Relaxed crystal structures

MgTiIr2 (Fm-3m), relaxed in r2SCAN:
{"group": "Fm-3m", "cell": {"a": 6.153}, "sites": [["Ti", "4a", 0, 0, 0], ["Mg", "4b", 0.5, 0.5, 0.5], ["Ir", "8c", 0.25, 0.25, 0.25]]}

HfTiOs2 (P4/mmm), relaxed in r2SCAN:
{"group": "P4/mmm", "cell": {"a": 3.163, "c": 6.339}, "sites": [["Ti", "1a", 0, 0, 0], ["Hf", "1b", 0, 0, 0.5], ["Os", "2h", 0.5, 0.5, 0.2381]]}

HfTiRu2 (P4/mmm), relaxed in r2SCAN:
{"group": "P4/mmm", "cell": {"a": 3.152, "c": 12.599}, "sites": [["Ti", "2g", 0, 0, 0.1198], ["Hf", "2g", 0, 0, 0.3699], ["Ru", "1c", 0.5, 0.5, 0], ["Ru", "2h", 0.5, 0.5, 0.2394], ["Ru", "1d", 0.5, 0.5, 0.5]]}

HfTiRu2 (R-3m), relaxed in r2SCAN:
{"group": "R-3m", "cell": {"a": 4.455, "c": 43.735}, "sites": [["Ru", "3a", 0, 0, 0], ["Ti", "6c", 0, 0, 0.0592], ["Ru", "6c", 0, 0, 0.1229], ["Hf", "6c", 0, 0, 0.1886], ["Ru", "6c", 0, 0, 0.2536], ["Ti", "6c", 0, 0, 0.3136], ["Ru", "6c", 0, 0, 0.3726], ["Hf", "6c", 0, 0, 0.4344], ["Ru", "3b", 0, 0, 0.5]]}
